Relaxed point defects in Zr2TaC3 (I4/mmm)

Each is one defect in a periodic cell, named by the atoms that it adds and removes. Nearby atoms may have rearranged, and its site needn't be the most stable one. Unless it was free, the lattice is the bulk crystal's, which may come from another functional.

P in place of one C atom (C26PTa9Zr18), relaxed in r2SCAN:
54
Lattice="-4.9064 -4.9064 -6.9181 -4.9064 4.9064 -6.9181 4.9064 4.9064 -6.9181" pbc="T T T"
C -4.902 4.909 -18.529
Zr -4.902 4.909 -16.266
Zr -8.173 1.638 -16.126
Zr -4.902 1.635 -16.129
Zr -1.631 1.638 -16.126
C -6.545 3.266 -16.074
C -3.259 3.266 -16.074
Zr -1.628 4.909 -16.129
C -3.259 6.552 -16.074
Zr -1.631 8.18 -16.126
Ta -9.809 0.002 -13.835
Ta -6.516 0.003 -13.835
Ta -3.287 0.003 -13.835
C -8.187 1.624 -13.835
C -4.902 1.619 -13.835
C -1.616 1.624 -13.835
Ta -6.657 3.154 -13.835
Ta -3.147 3.154 -13.835
P -4.902 4.909 -13.835
C -1.612 4.909 -13.835
Ta -3.146 6.664 -13.835
C -1.616 8.194 -13.835
C -6.534 0.003 -11.597
C -3.269 0.003 -11.597
C -6.545 3.266 -11.595
C -3.259 3.266 -11.595
C 0.005 3.276 -11.597
C 0.005 6.542 -11.597
C -3.259 6.552 -11.595
Zr -8.173 1.638 -11.543
Zr -4.902 1.635 -11.54
Zr -1.631 1.638 -11.543
Zr -1.628 4.909 -11.54
Zr -1.631 8.18 -11.543
Zr -4.902 4.909 -11.403
C -4.902 -1.63 -9.154
Zr -3.269 0.003 -9.211
C -4.902 1.635 -9.154
C -1.638 1.645 -9.156
Zr -3.266 3.274 -9.208
Zr 0.005 3.276 -9.211
C -1.628 4.909 -9.154
C 1.637 4.909 -9.154
C -4.902 4.909 -9.141
Ta -4.902 -1.612 -6.916
C -3.285 0.003 -6.916
Ta -4.902 1.617 -6.916
Ta -1.751 1.758 -6.916
C -3.281 3.288 -6.916
C 0.005 3.293 -6.916
C -1.638 1.645 -4.677
Zr -3.269 0.003 -4.622
Zr -3.266 3.274 -4.625
Zr 0.005 3.276 -4.622
